Relaxed point defects in ZrPa4N5 (I4/m)

Each is one defect in a periodic cell, named by the atoms that it adds and removes. Nearby atoms may have rearranged, and its site needn't be the most stable one. Unless it was free, the lattice is the bulk crystal's, which may come from another functional.

One N vacancy (N39Pa32Zr8), relaxed in PBEsol:
79
Lattice="-7.6438 7.6438 0 7.6438 0 9.6886 15.2876 15.2876 19.3771" pbc="T T T"
N -3.822 3.822 0.001
N -1.593 4.534 2.422
Pa -5.382 8.401 2.422
Pa 1.534 3.043 4.845
N 0.748 5.423 4.834
N -2.221 6.896 4.834
Pa -3.063 9.18 4.839
Pa 0.769 5.352 7.249
N 0 7.644 7.231
Pa 2.292 8.413 7.249
Pa -0.769 9.936 7.249
N 4.569 1.607 7.262
Zr 3.822 3.822 7.266
N 3.075 6.037 7.262
N -1.607 12.212 7.271
Zr 0 7.644 9.567
N 6.902 2.216 9.669
Pa 6.108 4.581 9.694
Pa 3.043 6.11 9.688
N 5.423 6.896 9.699
Zr 7.644 7.644 9.702
N 2.216 8.386 9.669
Pa 4.581 9.18 9.694
Pa 1.534 10.687 9.688
N 3.822 11.466 9.69
N 0.748 13.067 9.699
N 9.249 3.065 12.111
Pa 8.416 5.351 12.111
Pa 5.351 6.872 12.111
N 7.644 7.644 12.111
N 4.534 9.237 12.111
Pa 6.872 9.936 12.111
Zr 3.822 11.466 12.111
N 6.039 12.223 12.111
N 3.11 13.695 12.111
Pa 2.292 16.059 12.111
Pa 10.707 6.108 14.528
Zr 7.644 7.644 14.52
N 9.865 8.391 14.523
N 6.896 9.865 14.523
Pa 9.18 10.707 14.528
N 3.822 11.466 14.532
Pa 6.11 12.244 14.533
Pa 4.601 16.822 14.533
N 8.386 13.072 14.552
N 5.428 14.546 14.552
Zr 7.644 15.288 14.655
Pa 12.996 6.875 16.972
N 12.212 9.25 16.96
N 9.25 10.719 16.95
Zr 11.466 11.466 16.955
Pa 8.413 12.996 16.972
N 10.719 13.681 16.96
N 7.644 15.288 16.991
Pa 9.936 16.057 16.972
Pa 6.875 17.579 16.972
N 6.037 19.856 16.95
N 14.54 9.865 19.387
Pa 13.753 12.244 19.377
Pa 10.707 13.752 19.382
N 13.072 14.546 19.358
N 9.865 16.035 19.387
Pa 12.244 16.822 19.377
Pa 9.18 18.351 19.382
N 8.386 20.716 19.358
N 16.88 10.754 21.799
Pa 16.045 13.026 21.799
Pa 13.026 14.531 21.799
N 12.223 16.893 21.799
Pa 14.531 17.549 21.799
Zr 11.466 19.11 21.799
N 10.709 21.326 21.799
Pa 18.331 13.753 24.222
N 17.504 16.029 24.241
N 14.546 17.504 24.241
N 11.466 19.11 24.22
Pa 13.752 19.868 24.216
Pa 20.64 14.519 26.626
N 16.894 18.363 26.648
